Sr3TiSiO7 (I4mm)

This crystal was built from Sr3MnSnO7 (I4mm; itself a constructed crystal) by replacing Mn by Ti, then replacing Sn by Si.

Our DFT code relaxed the cell in HSE06, with our DFT code's soft PAW datasets, plane waves to 420 eV, Gaussian smearing of 0.02 eV. A copy was also relaxed with r2SCAN (our DFT code) and the machine-learned potential MACE-MPA-0+D3(BJ).

Computing times, on virtual CPUs of a shared AMD EPYC server
Method | k-points | One run
HSE06 (our DFT code) | 7×7×7 | 64 s on 6 CPUs
r2SCAN (our DFT code) | 7×7×7 | 1.7 min on 1 CPU
r2SCAN+rVV10 (our DFT code) | 7×7×7 | 39 s on 1 CPU
HLE17 (VASP) | 7×7×7 | not given
HSEsol (our DFT code) | 4×4×4 | 95 s on 1 CPU
MACE-MPA-0+D3(BJ) | n/a | under 1 s on 1 CPU
One run is the wall time to compute the 12-atom cell from scratch, at fixed geometry with those k-points, plus any analysis of its bands, orbitals and charges, which differs between methods. Semilocal runs correct the energies, forces and stresses of HSEsol (our DFT code) for a coarse k-mesh, and a single run's time leaves them out.

A machine-learned potential finds that this structure, once disturbed, distorts and gains at least 8 meV per atom.

The crystal is tetragonal (I4mm). Its primitive cell in extended XYZ format, in Å:
12
Lattice="-3.8113 0 0 0 -3.8113 0 1.9057 1.9057 9.8942" pbc="T T T"
O 0 0 9.647
O -1.906 -1.906 3.735
O -1.906 -1.906 7.231
O 0 -1.906 1.714
O -1.906 0 1.714
O 0 -1.906 5.46
O -1.906 0 5.46
Ti -1.906 -1.906 1.694
Sr -1.906 -1.906 9.764
Sr 0 0 3.674
Sr 0 0 7.138
Si -1.906 -1.906 5.48

Property | Method and value
Band gap (eV) | HSE06 gives 3.21, r2SCAN gives 2.03
Formation energy (eV/atom) | HSE06 gives −3.031, r2SCAN gives −3.211, MACE-MPA-0+D3(BJ) gives −3.202
Volume per atom (Å³) | HSE06 gives 11.98, r2SCAN gives 12.06, MACE-MPA-0+D3(BJ) gives 12.11
Harmonic-mean electron mass (m_e) | HSE06 gives 0.585, r2SCAN gives 0.618
Highest TO phonon at Γ (cm⁻¹) | MACE-MPA-0+D3(BJ) gives 744

In HSE06 the gap is indirect.

At 0 K, PBEsol in our DFT code finds no imaginary vibration at the zone centre, though MACE-MPA-0+D3(BJ) finds it unstable, with imaginary vibration at the zone centre (down to 120i cm⁻¹).